Relaxed structures: I4/mmm In(101) on C2/m NbAs2(10-1)

6 cells of In(101) on 2 of NbAs2(10-1), with [010] along [010]; the film is strained by +2.9% and +1.3% in the plane and −3.6% along its normal. The learned potential PET-MAD placed the film on the substrate, for up to three pairs of terminations. DFT then relaxed up to 6 Å on each side of the interface, with the rest of the substrate held and the rest of the film rigid, and the same atoms of each slab alone.

The interface (As32In30Nb16), relaxed in r2SCAN+rVV10:
78
Lattice="3.4045 0 0 0 17.5212 0 0 0 40.32" pbc="T T F"
As 0.001 8.428 7.227
As 0.001 17.188 7.227
As 0 3.318 7.708
As 0 12.078 7.708
Nb 1.698 1.438 8.374
Nb 1.698 10.199 8.374
Nb 1.701 7.22 8.896
Nb 1.701 15.98 8.896
As 0.002 5.174 9.254
As 0.002 13.935 9.254
As 3.402 0.16 10.088
As 3.402 8.921 10.088
As 1.7 2.635 10.75
As 1.7 11.396 10.75
As 1.7 6.361 11.401
As 1.7 15.122 11.401
Nb 3.402 4.376 11.89
Nb 3.402 13.136 11.89
Nb 0 1.377 12.477
Nb 0 10.138 12.477
As 1.702 8.159 13.008
As 1.702 16.919 13.008
As 1.702 3.121 13.653
As 1.702 11.882 13.653
As 0 5.562 14.371
As 0 14.322 14.371
As 0 0.524 15.015
As 0 9.285 15.015
Nb 1.702 7.306 15.547
Nb 1.702 16.066 15.547
Nb 1.702 4.326 16.115
Nb 1.703 13.087 16.115
As 3.403 2.349 16.628
As 0.004 11.109 16.628
As 0.002 6.071 17.288
As 3.404 14.832 17.288
As 1.71 8.501 17.99
As 1.7 17.261 17.989
As 1.701 3.467 18.67
As 1.709 12.227 18.67
Nb 3.399 1.47 19.135
Nb 0.012 10.231 19.136
Nb 0.013 7.273 19.734
Nb 3.399 16.033 19.734
As 1.714 5.356 20.285
As 1.698 14.117 20.284
As 1.697 0.278 20.879
As 1.714 9.039 20.879
In 3.341 3.193 21.618
In 0.075 11.952 21.62
In 0.05 6.329 22.597
In 3.368 15.084 22.597
In 1.533 1.152 23.483
In 1.885 9.903 23.486
In 1.775 5.57 25.06
In 1.645 14.336 25.063
In 3.329 2.994 25.347
In 0.09 11.759 25.34
In 0.407 8.243 25.435
In 3.017 17.009 25.425
In 2.546 1.61 27.954
In 0.844 4.53 27.954
In 2.546 7.45 27.954
In 0.844 10.37 27.954
In 2.546 13.29 27.954
In 0.844 16.211 27.954
In 0.848 0.615 30.493
In 2.55 3.535 30.493
In 0.848 6.455 30.493
In 2.55 9.376 30.493
In 0.848 12.296 30.493
In 2.55 15.216 30.493
In 0.854 2.557 33.136
In 2.556 5.478 33.136
In 0.854 8.398 33.136
In 2.556 11.318 33.136
In 0.854 14.238 33.136
In 2.556 17.158 33.136

The strained slab of I4/mmm In(101) alone (In30), relaxed in r2SCAN+rVV10:
30
Lattice="3.4045 0 0 0 17.5212 0 0 0 24" pbc="T T F"
In 0.838 0.759 6.823
In 2.54 3.679 6.823
In 0.838 6.599 6.823
In 2.54 9.519 6.823
In 0.838 12.439 6.823
In 2.54 15.36 6.823
In 0.838 2.694 9.464
In 2.54 5.614 9.464
In 0.838 8.534 9.464
In 2.54 11.454 9.464
In 0.838 14.375 9.464
In 2.54 17.295 9.464
In 2.54 1.709 11.995
In 0.838 4.629 11.995
In 2.54 7.549 11.995
In 0.838 10.469 11.995
In 2.54 13.389 11.995
In 0.838 16.31 11.995
In 0.842 0.714 14.534
In 2.544 3.634 14.534
In 0.842 6.554 14.534
In 2.544 9.475 14.534
In 0.842 12.395 14.534
In 2.544 15.315 14.534
In 0.848 2.656 17.177
In 2.55 5.577 17.177
In 0.848 8.497 17.177
In 2.55 11.417 17.177
In 0.848 14.337 17.177
In 2.55 17.257 17.177
